Relaxed structures from a DFT study of these cases:
- H2 adsorbed on amorphous Si3N4 with 4.3 NH2 and 4.3 NH per nm², carrying the product of RuO4 → RuO4* (with new covalent bonds)
- the reaction RuO2(μ-O)2* + H2 → (RuO2(μ-O)2·H2)* (with its H-H bond parted) on amorphous Si3N4 with 4.3 NH2 and 4.3 NH per nm², carrying the product of RuO4 → RuO4* (with new covalent bonds)
- the reaction RuO2(μ-O)2* + H2 → RuHO(OH)(μ-O)2* on amorphous Si3N4 with 4.3 NH2 and 4.3 NH per nm², carrying the product of RuO4 → RuO4* (with new covalent bonds)

They can include metastable forms and reference structures, such as a clean host or a free molecule. Learned potentials proposed many of the starting structures, and made any amorphous part.

A slab (H28N46O4RuSi31, net moment 2 μB), relaxed in r2SCAN+rVV10 with the first 39 atoms held:
110
Lattice="10.7284 0 0 0.5929 10.8538 0 0 0 25" pbc="T T F"
H 2.188 4.547 6
H 5.754 2.33 6.18
H 10.494 4.26 6.169
H 3.997 7.335 6.398
H 6.981 8.052 6.418
H 3.483 2.948 6.589
H 6.258 10.457 6.727
H 5.228 4.858 6.786
Si 1.007 4.578 6.898
H 1.956 8.568 7.009
H 10.335 1.802 7.178
N 3.734 6.919 7.282
Si 5.192 1.868 7.478
N 3.711 2.662 7.536
N 8.811 6.255 7.483
H 2.967 10.382 7.474
N 5.474 0.144 7.553
H 8.732 0.884 7.606
H 11.187 8.916 7.608
N 0.959 6.191 7.706
Si 7.428 7.49 7.714
N 8.138 0.096 7.828
Si 4.791 5.75 7.882
Si 2.231 7.385 7.867
N 10.335 8.554 8.019
N 1.193 3.546 8.275
Si 10.277 6.88 8.401
N 3.258 10.443 8.433
Si 10.619 2.415 8.501
N 6.178 6.616 8.522
Si 6.696 0.455 8.708
N 6.376 2.136 8.839
Si 2.89 3.427 8.774
Si 9.291 9.658 8.783
Si 8.696 4.95 8.914
N 7.897 8.588 8.904
N 9.094 3.269 8.985
N 3.942 4.813 9.137
N 2.371 7.853 9.543
Si 2.209 0.777 9.622
N 0.485 1.077 9.578
Si 3.513 9.251 9.632
Si 7.537 2.996 9.788
N 9.817 5.941 9.772
N 7.281 4.705 9.916
N 3.053 2.233 10.006
N 5.036 8.677 10.103
Si 6.734 8.956 10.141
Si 6.476 6.21 10.215
N 7.039 10.661 10.293
N 9.599 10.414 10.405
Si 3.958 5.065 10.846
N 3.292 10.51 10.829
Si 10.532 0.117 10.96
Si 1.921 7.04 11.112
N 7.208 7.578 11.117
Si 7.755 0.422 11.237
N 8.108 2.144 11.209
N 2.321 5.33 11.284
N 5.066 6.272 11.251
Si 10.017 5.635 11.423
N 4.622 3.725 11.622
Si 3.617 2.395 11.655
N 10.603 4.026 11.719
Si 4.664 7.905 11.664
N 11.042 6.969 11.804
N 0.844 9.527 11.777
Si 9.568 2.675 12.165
N 3 7.938 12.172
N 10.529 1.236 12.3
Si 4.191 10.585 12.308
N 4.521 1.135 12.389
Si 1.486 4.216 12.398
N 8.623 5.732 12.406
H 5.114 3.882 12.498
N 2.196 2.632 12.611
Si 7.785 7.175 12.672
Si 10.596 8.393 12.669
N 5.222 9.221 12.667
H 7.295 10.123 12.781
N 7.194 0.17 12.87
Si 2.074 9.243 12.965
H 8.543 4.992 13.101
N 8.915 8.44 13.154
Si 1.256 1.335 13.31
N 2.846 10.709 13.402
Si 5.846 1.176 13.465
H 7.034 3.214 13.615
N 9.004 3.157 13.728
H 5.293 9.025 13.662
N 6.17 2.782 13.938
N 1.539 4.924 13.951
H 6.064 6.204 13.962
N 6.655 7.023 13.95
N 0.895 8.62 14.037
H 1.319 5.895 14.099
H 9.756 3.613 14.237
H 8.698 2.384 14.315
O 8.727 8.742 14.525
O 5.657 0.245 14.831
H 1.382 4.346 14.762
N 0.758 1.807 14.88
H 6.132 2.9 14.944
H 6.96 7.265 14.883
H 0.971 8.095 14.892
H 10.636 1.369 15.222
Ru 8.039 10.421 15.152
O 8.604 0.797 15.415
H 1.475 1.722 15.589
O 7.645 9.656 16.654

A slab (H30N46O4RuSi31), relaxed in r2SCAN+rVV10 with the first 39 atoms held:
112
Lattice="10.7284 0 0 0.5929 10.8538 0 0 0 25" pbc="T T F"
H 2.188 4.547 6
H 5.754 2.33 6.18
H 10.494 4.26 6.169
H 3.997 7.335 6.398
H 6.981 8.052 6.418
H 3.483 2.948 6.589
H 6.258 10.457 6.727
H 5.228 4.858 6.786
Si 1.007 4.578 6.898
H 1.956 8.568 7.009
H 10.335 1.802 7.178
N 3.734 6.919 7.282
Si 5.192 1.868 7.478
N 3.711 2.662 7.536
N 8.811 6.255 7.483
H 2.967 10.382 7.474
N 5.474 0.144 7.553
H 8.732 0.884 7.606
H 11.187 8.916 7.608
N 0.959 6.191 7.706
Si 7.428 7.49 7.714
N 8.138 0.096 7.828
Si 4.791 5.75 7.882
Si 2.231 7.385 7.867
N 10.335 8.554 8.019
N 1.193 3.546 8.275
Si 10.277 6.88 8.401
N 3.258 10.443 8.433
Si 10.619 2.415 8.501
N 6.178 6.616 8.522
Si 6.696 0.455 8.708
N 6.376 2.136 8.839
Si 2.89 3.427 8.774
Si 9.291 9.658 8.783
Si 8.696 4.95 8.914
N 7.897 8.588 8.904
N 9.094 3.269 8.985
N 3.942 4.813 9.137
N 2.371 7.853 9.543
Si 2.212 0.778 9.626
N 0.489 1.075 9.571
Si 3.518 9.251 9.631
Si 7.539 3 9.78
N 9.816 5.943 9.777
N 7.284 4.71 9.918
N 3.059 2.232 10.015
N 5.037 8.669 10.105
Si 6.48 6.215 10.214
Si 6.738 8.961 10.152
N 7.036 10.665 10.285
N 9.6 10.413 10.399
Si 3.969 5.049 10.849
N 3.293 10.505 10.835
Si 10.536 0.114 10.957
Si 1.912 7.023 11.112
N 7.221 7.578 11.128
Si 7.755 0.439 11.217
N 8.125 2.155 11.18
N 2.326 5.308 11.296
N 5.07 6.265 11.252
Si 9.994 5.629 11.427
N 4.643 3.711 11.618
Si 3.651 2.374 11.668
N 10.571 4.021 11.733
Si 4.651 7.895 11.662
N 11.03 6.949 11.827
N 0.823 9.513 11.782
Si 9.561 2.639 12.172
N 2.986 7.916 12.172
N 10.572 1.235 12.29
Si 4.197 10.571 12.321
N 4.54 1.111 12.426
H 5.286 3.812 12.399
Si 1.457 4.186 12.378
N 8.611 5.732 12.433
N 2.218 2.641 12.616
Si 7.754 7.167 12.696
Si 10.58 8.386 12.679
N 5.206 9.196 12.664
N 7.345 0.28 12.856
Si 2.064 9.224 12.956
H 8.504 4.984 13.111
H 7.861 10.139 13.059
N 8.882 8.44 13.213
Si 1.297 1.327 13.328
N 2.836 10.68 13.402
Si 5.928 1.065 13.469
H 5.307 9.02 13.658
N 9.024 3.048 13.778
H 6.02 6.149 13.914
N 6.615 6.964 13.949
N 6.164 2.678 13.981
N 1.303 4.797 13.998
N 0.888 8.604 14.043
H 7.111 3.036 14.084
H 1.024 5.767 14.077
H 9.725 3.61 14.252
H 8.858 2.225 14.351
H 2.116 4.642 14.582
O 8.8 8.787 14.588
H 5.565 2.977 14.739
O 5.648 0.061 14.769
H 6.783 7.26 14.9
H 0.997 8.021 14.856
N 0.986 1.73 14.951
H 0.733 2.677 15.189
H 0.545 1.055 15.558
Ru 7.687 9.953 15.596
H 3.315 2.845 15.796
O 8.098 0.355 16.097
H 3.739 3.353 16.143
O 6.804 8.81 16.477

A slab (H28N46O4RuSi31, net moment 2 μB), relaxed in r2SCAN+rVV10 with the first 39 atoms held:
110
Lattice="10.7284 0 0 0.5929 10.8538 0 0 0 25" pbc="T T F"
H 2.188 4.547 6
H 5.754 2.33 6.18
H 10.494 4.26 6.169
H 3.997 7.335 6.398
H 6.981 8.052 6.418
H 3.483 2.948 6.589
H 6.258 10.457 6.727
H 5.228 4.858 6.786
Si 1.007 4.578 6.898
H 1.956 8.568 7.009
H 10.335 1.802 7.178
N 3.734 6.919 7.282
Si 5.192 1.868 7.478
N 3.711 2.662 7.536
N 8.811 6.255 7.483
H 2.967 10.382 7.474
N 5.474 0.144 7.553
H 8.732 0.884 7.606
H 11.187 8.916 7.608
N 0.959 6.191 7.706
Si 7.428 7.49 7.714
N 8.138 0.096 7.828
Si 4.791 5.75 7.882
Si 2.231 7.385 7.867
N 10.335 8.554 8.019
N 1.193 3.546 8.275
Si 10.277 6.88 8.401
N 3.258 10.443 8.433
Si 10.619 2.415 8.501
N 6.178 6.616 8.522
Si 6.696 0.455 8.708
N 6.376 2.136 8.839
Si 2.89 3.427 8.774
Si 9.291 9.658 8.783
Si 8.696 4.95 8.914
N 7.897 8.588 8.904
N 9.094 3.269 8.985
N 3.942 4.813 9.137
N 2.371 7.853 9.543
Si 2.209 0.778 9.621
N 0.485 1.078 9.578
Si 3.513 9.251 9.632
Si 7.537 2.995 9.788
N 9.817 5.942 9.772
N 7.281 4.705 9.916
N 3.054 2.233 10.006
N 5.036 8.678 10.104
Si 6.734 8.955 10.141
Si 6.475 6.21 10.215
N 7.039 10.661 10.292
N 9.598 10.415 10.405
Si 3.956 5.066 10.845
N 3.292 10.51 10.828
Si 10.532 0.118 10.961
Si 1.92 7.042 11.112
N 7.208 7.578 11.118
Si 7.754 0.421 11.238
N 8.106 2.144 11.211
N 2.32 5.331 11.283
N 5.066 6.272 11.251
Si 10.017 5.636 11.423
N 4.62 3.727 11.626
Si 3.615 2.395 11.655
N 10.603 4.026 11.718
Si 4.664 7.906 11.664
N 11.042 6.97 11.804
N 0.844 9.528 11.778
Si 9.567 2.677 12.166
N 3 7.939 12.171
N 10.528 1.238 12.3
Si 4.191 10.586 12.307
N 4.522 1.135 12.385
Si 1.486 4.217 12.397
N 8.622 5.732 12.405
H 5.082 3.9 12.515
N 2.195 2.632 12.611
Si 7.786 7.174 12.672
Si 10.596 8.394 12.67
N 5.222 9.221 12.667
H 7.29 10.117 12.777
N 7.191 0.164 12.87
Si 2.074 9.244 12.965
H 8.552 4.993 13.104
N 8.916 8.44 13.154
Si 1.255 1.335 13.311
N 2.847 10.71 13.401
Si 5.843 1.174 13.465
H 6.98 3.24 13.532
N 9.007 3.17 13.725
H 5.29 9.025 13.662
N 6.172 2.778 13.94
N 1.54 4.925 13.949
H 6.065 6.206 13.966
N 6.657 7.025 13.952
N 0.895 8.621 14.037
H 1.323 5.897 14.099
H 9.77 3.602 14.24
H 8.67 2.408 14.31
O 8.728 8.745 14.524
O 5.656 0.251 14.834
H 1.393 4.347 14.763
N 0.756 1.806 14.88
H 6.248 2.877 14.945
H 6.963 7.268 14.884
H 0.97 8.097 14.892
Ru 8.04 10.425 15.148
H 10.629 1.375 15.217
O 8.606 0.802 15.407
H 1.47 1.717 15.592
O 7.649 9.667 16.654

A slab (H30N46O4RuSi31), relaxed in r2SCAN+rVV10 with the first 39 atoms held:
112
Lattice="10.7284 0 0 0.5929 10.8538 0 0 0 25" pbc="T T F"
H 2.188 4.547 6
H 5.754 2.33 6.18
H 10.494 4.26 6.169
H 3.997 7.335 6.398
H 6.981 8.052 6.418
H 3.483 2.948 6.589
H 6.258 10.457 6.727
H 5.228 4.858 6.786
Si 1.007 4.578 6.898
H 1.956 8.568 7.009
H 10.335 1.802 7.178
N 3.734 6.919 7.282
Si 5.192 1.868 7.478
N 3.711 2.662 7.536
N 8.811 6.255 7.483
H 2.967 10.382 7.474
N 5.474 0.144 7.553
H 8.732 0.884 7.606
H 11.187 8.916 7.608
N 0.959 6.191 7.706
Si 7.428 7.49 7.714
N 8.138 0.096 7.828
Si 4.791 5.75 7.882
Si 2.231 7.385 7.867
N 10.335 8.554 8.019
N 1.193 3.546 8.275
Si 10.277 6.88 8.401
N 3.258 10.443 8.433
Si 10.619 2.415 8.501
N 6.178 6.616 8.522
Si 6.696 0.455 8.708
N 6.376 2.136 8.839
Si 2.89 3.427 8.774
Si 9.291 9.658 8.783
Si 8.696 4.95 8.914
N 7.897 8.588 8.904
N 9.094 3.269 8.985
N 3.942 4.813 9.137
N 2.371 7.853 9.543
Si 2.205 0.776 9.622
N 0.481 1.075 9.58
Si 3.515 9.251 9.637
Si 7.537 2.996 9.788
N 9.817 5.941 9.773
N 7.279 4.705 9.913
N 3.049 2.233 10.006
N 5.039 8.685 10.125
Si 6.738 8.952 10.141
Si 6.479 6.214 10.219
N 7.031 10.66 10.283
N 9.59 10.416 10.41
Si 3.951 5.074 10.841
N 3.289 10.511 10.832
Si 10.525 0.115 10.965
Si 1.915 7.046 11.115
N 7.222 7.582 11.122
Si 7.737 0.42 11.238
N 8.102 2.145 11.216
N 5.064 6.277 11.244
N 2.315 5.336 11.281
Si 10.008 5.636 11.425
N 4.608 3.734 11.625
Si 3.605 2.401 11.654
N 10.597 4.027 11.727
Si 4.67 7.905 11.683
N 11.036 6.968 11.812
N 0.834 9.525 11.786
Si 9.563 2.674 12.171
N 3 7.942 12.175
N 10.526 1.235 12.304
Si 4.187 10.594 12.312
N 4.511 1.148 12.395
Si 1.482 4.224 12.396
N 8.604 5.714 12.4
H 5.041 3.92 12.526
N 2.187 2.638 12.611
Si 7.783 7.162 12.689
Si 10.59 8.388 12.686
N 5.214 9.226 12.702
H 7.178 10.139 12.726
N 7.127 0.157 12.843
Si 2.07 9.244 12.967
H 8.587 5.003 13.133
N 8.92 8.416 13.204
Si 1.253 1.338 13.309
H 6.91 3.321 13.34
N 2.84 10.713 13.403
Si 5.844 1.22 13.465
N 9.021 3.159 13.74
H 5.222 9.063 13.708
N 6.193 2.84 13.869
N 1.551 4.934 13.949
N 6.663 6.929 13.939
H 6.067 6.118 13.974
N 0.901 8.617 14.046
H 1.307 5.901 14.091
H 8.592 2.424 14.291
H 9.815 3.493 14.279
O 8.771 8.679 14.602
H 6.503 7.595 14.683
H 1.38 4.356 14.758
O 5.677 0.391 14.889
N 0.766 1.817 14.884
H 6.401 2.966 14.851
H 0.989 8.08 14.891
Ru 7.994 10.348 15.1
H 10.673 1.342 15.246
O 8.653 0.617 15.307
H 1.505 1.751 15.573
O 6.674 9.104 15.937
H 7.172 8.391 16.357
H 8.277 10.161 16.623

A slab (H30N46O4RuSi31), relaxed in r2SCAN+rVV10 with the first 39 atoms held:
112
Lattice="10.7284 0 0 0.5929 10.8538 0 0 0 25" pbc="T T F"
H 2.188 4.547 6
H 5.754 2.33 6.18
H 10.494 4.26 6.169
H 3.997 7.335 6.398
H 6.981 8.052 6.418
H 3.483 2.948 6.589
H 6.258 10.457 6.727
H 5.228 4.858 6.786
Si 1.007 4.578 6.898
H 1.956 8.568 7.009
H 10.335 1.802 7.178
N 3.734 6.919 7.282
Si 5.192 1.868 7.478
N 3.711 2.662 7.536
N 8.811 6.255 7.483
H 2.967 10.382 7.474
N 5.474 0.144 7.553
H 8.732 0.884 7.606
H 11.187 8.916 7.608
N 0.959 6.191 7.706
Si 7.428 7.49 7.714
N 8.138 0.096 7.828
Si 4.791 5.75 7.882
Si 2.231 7.385 7.867
N 10.335 8.554 8.019
N 1.193 3.546 8.275
Si 10.277 6.88 8.401
N 3.258 10.443 8.433
Si 10.619 2.415 8.501
N 6.178 6.616 8.522
Si 6.696 0.455 8.708
N 6.376 2.136 8.839
Si 2.89 3.427 8.774
Si 9.291 9.658 8.783
Si 8.696 4.95 8.914
N 7.897 8.588 8.904
N 9.094 3.269 8.985
N 3.942 4.813 9.137
N 2.371 7.853 9.543
Si 2.212 0.777 9.625
N 0.487 1.074 9.573
Si 3.518 9.25 9.63
Si 7.537 3.002 9.777
N 9.821 5.934 9.78
N 7.283 4.71 9.917
N 3.057 2.231 10.014
N 5.038 8.668 10.102
Si 6.48 6.214 10.214
Si 6.738 8.96 10.153
N 7.035 10.665 10.286
N 9.596 10.41 10.4
Si 3.964 5.054 10.849
N 3.295 10.505 10.833
Si 10.529 0.113 10.953
Si 1.913 7.029 11.109
N 7.222 7.577 11.129
Si 7.753 0.443 11.216
N 8.12 2.158 11.174
N 2.321 5.316 11.285
N 5.071 6.266 11.253
Si 10.009 5.627 11.435
N 4.633 3.713 11.617
Si 3.648 2.372 11.667
Si 4.651 7.896 11.659
N 10.589 4.021 11.767
N 11.032 6.962 11.816
N 0.83 9.523 11.784
Si 9.55 2.652 12.168
N 2.987 7.923 12.168
N 10.546 1.234 12.286
Si 4.203 10.572 12.314
N 4.546 1.111 12.417
H 5.269 3.823 12.401
Si 1.494 4.202 12.405
N 8.621 5.733 12.436
N 2.215 2.62 12.618
Si 7.76 7.166 12.696
Si 10.587 8.391 12.677
N 5.211 9.197 12.658
N 7.345 0.29 12.858
Si 2.072 9.232 12.959
H 8.534 4.993 13.128
H 7.856 10.15 13.062
N 8.889 8.444 13.21
Si 1.265 1.323 13.293
N 2.846 10.695 13.402
Si 5.923 1.072 13.466
H 5.326 9.022 13.65
N 8.966 3.031 13.763
H 5.979 6.21 13.908
N 6.126 2.684 13.989
N 1.588 4.918 13.959
N 6.626 6.983 13.956
N 0.893 8.611 14.042
H 7.045 3.094 14.122
H 1.325 5.884 14.08
H 8.664 2.184 14.242
H 9.725 3.404 14.326
O 8.808 8.796 14.581
H 5.454 3.017 14.666
O 5.648 0.062 14.767
H 1.34 4.349 14.756
N 0.751 1.792 14.87
H 6.823 7.242 14.912
H 0.994 8.046 14.867
H 10.684 1.275 15.228
H 1.489 1.743 15.562
Ru 7.706 9.972 15.587
H 3.888 1.637 16.043
O 8.127 0.382 16.055
H 3.643 2.3 16.279
O 6.841 8.844 16.503

A slab (H30N46O4RuSi31, net moment 2 μB), relaxed in r2SCAN+rVV10 with the first 39 atoms held:
112
Lattice="10.7284 0 0 0.5929 10.8538 0 0 0 25" pbc="T T F"
H 2.188 4.547 6
H 5.754 2.33 6.18
H 10.494 4.26 6.169
H 3.997 7.335 6.398
H 6.981 8.052 6.418
H 3.483 2.948 6.589
H 6.258 10.457 6.727
H 5.228 4.858 6.786
Si 1.007 4.578 6.898
H 1.956 8.568 7.009
H 10.335 1.802 7.178
N 3.734 6.919 7.282
Si 5.192 1.868 7.478
N 3.711 2.662 7.536
N 8.811 6.255 7.483
H 2.967 10.382 7.474
N 5.474 0.144 7.553
H 8.732 0.884 7.606
H 11.187 8.916 7.608
N 0.959 6.191 7.706
Si 7.428 7.49 7.714
N 8.138 0.096 7.828
Si 4.791 5.75 7.882
Si 2.231 7.385 7.867
N 10.335 8.554 8.019
N 1.193 3.546 8.275
Si 10.277 6.88 8.401
N 3.258 10.443 8.433
Si 10.619 2.415 8.501
N 6.178 6.616 8.522
Si 6.696 0.455 8.708
N 6.376 2.136 8.839
Si 2.89 3.427 8.774
Si 9.291 9.658 8.783
Si 8.696 4.95 8.914
N 7.897 8.588 8.904
N 9.094 3.269 8.985
N 3.942 4.813 9.137
N 2.371 7.853 9.543
Si 2.209 0.778 9.622
N 0.485 1.077 9.578
Si 3.513 9.251 9.632
Si 7.537 2.996 9.788
N 9.817 5.941 9.772
N 7.281 4.705 9.916
N 3.054 2.233 10.006
N 5.036 8.678 10.104
Si 6.734 8.956 10.141
Si 6.476 6.21 10.215
N 7.039 10.661 10.292
N 9.599 10.415 10.405
Si 3.957 5.065 10.846
N 3.292 10.51 10.829
Si 10.532 0.117 10.961
Si 1.92 7.041 11.112
N 7.208 7.578 11.117
Si 7.755 0.422 11.237
N 8.107 2.144 11.21
N 2.321 5.33 11.284
N 5.066 6.272 11.251
Si 10.017 5.636 11.423
N 4.622 3.725 11.623
Si 3.616 2.395 11.655
N 10.603 4.026 11.719
Si 4.664 7.905 11.664
N 11.042 6.969 11.804
N 0.843 9.527 11.778
Si 9.568 2.675 12.165
N 3 7.939 12.172
N 10.529 1.237 12.3
Si 4.191 10.585 12.307
N 4.522 1.135 12.387
Si 1.486 4.217 12.398
N 8.622 5.731 12.405
H 5.104 3.887 12.504
N 2.196 2.632 12.611
Si 7.785 7.174 12.672
Si 10.596 8.393 12.67
N 5.222 9.221 12.667
H 7.293 10.121 12.779
N 7.193 0.168 12.869
Si 2.074 9.243 12.965
H 8.546 4.992 13.102
N 8.915 8.439 13.156
Si 1.256 1.335 13.31
N 2.847 10.709 13.402
Si 5.846 1.177 13.464
H 7.017 3.224 13.585
N 9.005 3.162 13.727
H 5.292 9.025 13.662
N 6.171 2.782 13.937
N 1.539 4.925 13.95
H 6.065 6.202 13.963
N 6.655 7.022 13.951
N 0.895 8.62 14.038
H 1.321 5.896 14.098
H 9.762 3.609 14.239
H 8.687 2.393 14.314
O 8.726 8.742 14.526
O 5.657 0.248 14.831
H 1.386 4.347 14.763
N 0.758 1.808 14.88
H 6.173 2.889 14.945
H 6.96 7.265 14.883
H 0.971 8.095 14.892
H 10.637 1.371 15.222
Ru 8.041 10.423 15.152
O 8.61 0.796 15.413
H 1.476 1.726 15.589
O 7.646 9.665 16.658
H 5.838 1.823 17.119
H 6.249 2.369 17.413

A slab (H28N46O4RuSi31, net moment 2 μB), relaxed in r2SCAN+rVV10 with the first 39 atoms held:
110
Lattice="10.7284 0 0 0.5929 10.8538 0 0 0 25" pbc="T T F"
H 2.188 4.547 6
H 5.754 2.33 6.18
H 10.494 4.26 6.169
H 3.997 7.335 6.398
H 6.981 8.052 6.418
H 3.483 2.948 6.589
H 6.258 10.457 6.727
H 5.228 4.858 6.786
Si 1.007 4.578 6.898
H 1.956 8.568 7.009
H 10.335 1.802 7.178
N 3.734 6.919 7.282
Si 5.192 1.868 7.478
N 3.711 2.662 7.536
N 8.811 6.255 7.483
H 2.967 10.382 7.474
N 5.474 0.144 7.553
H 8.732 0.884 7.606
H 11.187 8.916 7.608
N 0.959 6.191 7.706
Si 7.428 7.49 7.714
N 8.138 0.096 7.828
Si 4.791 5.75 7.882
Si 2.231 7.385 7.867
N 10.335 8.554 8.019
N 1.193 3.546 8.275
Si 10.277 6.88 8.401
N 3.258 10.443 8.433
Si 10.619 2.415 8.501
N 6.178 6.616 8.522
Si 6.696 0.455 8.708
N 6.376 2.136 8.839
Si 2.89 3.427 8.774
Si 9.291 9.658 8.783
Si 8.696 4.95 8.914
N 7.897 8.588 8.904
N 9.094 3.269 8.985
N 3.942 4.813 9.137
N 2.371 7.853 9.543
Si 2.209 0.778 9.622
N 0.485 1.078 9.578
Si 3.513 9.251 9.632
Si 7.537 2.996 9.788
N 9.817 5.941 9.772
N 7.281 4.705 9.916
N 3.054 2.233 10.006
N 5.036 8.677 10.104
Si 6.734 8.956 10.141
Si 6.476 6.21 10.215
N 7.039 10.661 10.292
N 9.598 10.415 10.405
Si 3.957 5.065 10.846
N 3.292 10.51 10.829
Si 10.532 0.117 10.961
Si 1.92 7.041 11.112
N 7.208 7.578 11.117
Si 7.755 0.422 11.237
N 8.107 2.144 11.21
N 2.321 5.33 11.284
N 5.066 6.272 11.251
Si 10.017 5.636 11.423
N 4.621 3.726 11.624
Si 3.616 2.395 11.655
N 10.603 4.026 11.719
Si 4.664 7.905 11.664
N 11.042 6.969 11.804
N 0.844 9.527 11.778
Si 9.567 2.675 12.165
N 3 7.938 12.171
N 10.529 1.237 12.301
Si 4.191 10.585 12.307
N 4.521 1.135 12.388
Si 1.486 4.217 12.398
N 8.623 5.732 12.406
H 5.1 3.89 12.506
N 2.196 2.632 12.612
Si 7.785 7.174 12.672
Si 10.597 8.393 12.67
N 5.222 9.221 12.667
H 7.294 10.12 12.78
N 7.193 0.168 12.869
Si 2.074 9.243 12.965
H 8.547 4.992 13.102
N 8.915 8.439 13.156
Si 1.256 1.334 13.311
N 2.847 10.709 13.402
Si 5.845 1.175 13.465
H 7.01 3.226 13.581
N 9.005 3.163 13.727
H 5.291 9.025 13.662
N 6.17 2.78 13.94
N 1.539 4.924 13.95
H 6.066 6.202 13.964
N 6.655 7.023 13.951
N 0.896 8.62 14.038
H 1.319 5.895 14.099
H 9.762 3.609 14.238
H 8.685 2.395 14.314
O 8.727 8.743 14.525
O 5.657 0.247 14.832
H 1.388 4.346 14.763
N 0.756 1.804 14.88
H 6.181 2.888 14.948
H 6.962 7.264 14.883
H 0.972 8.094 14.892
H 10.63 1.372 15.217
Ru 8.039 10.422 15.155
O 8.604 0.8 15.418
H 1.47 1.714 15.593
O 7.646 9.66 16.658

A slab (H30N46O4RuSi31), relaxed in r2SCAN+rVV10 with the first 39 atoms held:
112
Lattice="10.7284 0 0 0.5929 10.8538 0 0 0 25" pbc="T T F"
H 2.188 4.547 6
H 5.754 2.33 6.18
H 10.494 4.26 6.169
H 3.997 7.335 6.398
H 6.981 8.052 6.418
H 3.483 2.948 6.589
H 6.258 10.457 6.727
H 5.228 4.858 6.786
Si 1.007 4.578 6.898
H 1.956 8.568 7.009
H 10.335 1.802 7.178
N 3.734 6.919 7.282
Si 5.192 1.868 7.478
N 3.711 2.662 7.536
N 8.811 6.255 7.483
H 2.967 10.382 7.474
N 5.474 0.144 7.553
H 8.732 0.884 7.606
H 11.187 8.916 7.608
N 0.959 6.191 7.706
Si 7.428 7.49 7.714
N 8.138 0.096 7.828
Si 4.791 5.75 7.882
Si 2.231 7.385 7.867
N 10.335 8.554 8.019
N 1.193 3.546 8.275
Si 10.277 6.88 8.401
N 3.258 10.443 8.433
Si 10.619 2.415 8.501
N 6.178 6.616 8.522
Si 6.696 0.455 8.708
N 6.376 2.136 8.839
Si 2.89 3.427 8.774
Si 9.291 9.658 8.783
Si 8.696 4.95 8.914
N 7.897 8.588 8.904
N 9.094 3.269 8.985
N 3.942 4.813 9.137
N 2.371 7.853 9.543
Si 2.208 0.778 9.621
N 0.486 1.079 9.581
Si 3.511 9.251 9.632
Si 7.537 2.996 9.788
N 9.818 5.942 9.772
N 7.28 4.704 9.914
N 3.058 2.232 10.005
N 5.035 8.679 10.104
Si 6.733 8.955 10.139
Si 6.475 6.21 10.216
N 7.039 10.662 10.291
N 9.599 10.418 10.403
Si 3.954 5.067 10.844
N 3.287 10.51 10.829
Si 10.532 0.116 10.965
Si 1.919 7.043 11.115
N 7.202 7.578 11.118
Si 7.754 0.422 11.235
N 8.105 2.145 11.214
N 2.319 5.331 11.282
N 5.063 6.272 11.251
Si 10.017 5.636 11.423
N 4.62 3.728 11.628
Si 3.615 2.395 11.654
N 10.602 4.026 11.718
Si 4.665 7.906 11.664
N 11.043 6.966 11.811
N 0.838 9.526 11.788
Si 9.565 2.677 12.17
N 3 7.94 12.172
N 10.526 1.238 12.304
Si 4.187 10.586 12.307
N 4.518 1.136 12.388
Si 1.485 4.217 12.394
N 8.617 5.729 12.398
H 5.054 3.917 12.527
N 2.194 2.632 12.605
Si 7.794 7.179 12.67
Si 10.594 8.388 12.684
N 5.221 9.223 12.668
H 7.249 10.114 12.723
N 7.17 0.145 12.857
Si 2.072 9.243 12.969
H 8.556 4.996 13.104
N 8.921 8.435 13.147
Si 1.256 1.337 13.31
H 6.927 3.257 13.447
N 2.846 10.71 13.404
Si 5.836 1.168 13.474
N 9.013 3.179 13.73
H 5.291 9.024 13.662
N 6.181 2.772 13.936
N 6.661 7.024 13.95
N 1.543 4.919 13.95
H 6.093 6.188 13.97
N 0.9 8.616 14.047
H 1.303 5.886 14.102
H 9.787 3.601 14.236
H 8.656 2.445 14.332
O 8.659 8.824 14.529
H 1.388 4.333 14.756
O 5.682 0.259 14.862
N 0.764 1.815 14.878
H 6.365 2.865 14.927
H 6.973 7.271 14.878
H 0.984 8.083 14.895
Ru 8.084 10.493 14.989
H 10.618 1.411 15.202
O 8.711 0.89 15.62
H 1.472 1.7 15.593
H 8.659 0.667 16.578
O 8.043 10.035 16.922
H 7.144 10.182 17.234
